Relaxed structures: I4/mmm Ba4Sb2O(001) on Pbca HfO2(010)

1 cell of Ba4Sb2O(001) on 1 of HfO2(010), with [100] along [100]; the film is strained by −0.7% and −4.1% in the plane and +1.7% along its normal. The learned potential PET-MAD placed the film on the substrate, for up to three pairs of terminations. DFT then relaxed up to 6 Å on each side of the interface, with the rest of the substrate held and the rest of the film rigid, and the same atoms of each slab alone.

The strained slab of I4/mmm Ba4Sb2O(001) alone (12 Ba, 3 O and 6 Sb atoms), relaxed in r2SCAN+rVV10:
21
Lattice="5.037 0 0 0 5.2138 0 0 0 38.4" pbc="T T F"
Ba 1.039 1.279 6.755
Sb 3.556 3.886 7.317
O 1.039 1.28 9.38
Ba 3.556 1.278 9.827
Ba 1.037 3.885 9.753
Sb 3.556 3.883 12.496
Ba 1.038 1.276 13.111
Ba 3.556 3.883 16.021
Sb 1.038 1.276 16.637
Ba 3.557 1.276 19.2
Ba 1.037 3.882 19.202
O 3.556 3.883 19.201
Sb 1.038 1.276 21.765
Ba 3.556 3.882 22.38
Ba 1.038 1.276 25.29
Sb 3.556 3.883 25.906
Ba 3.557 1.277 28.568
Ba 1.034 3.883 28.623
O 1.042 1.282 29.014
Sb 3.555 3.887 31.061
Ba 1.04 1.279 31.657
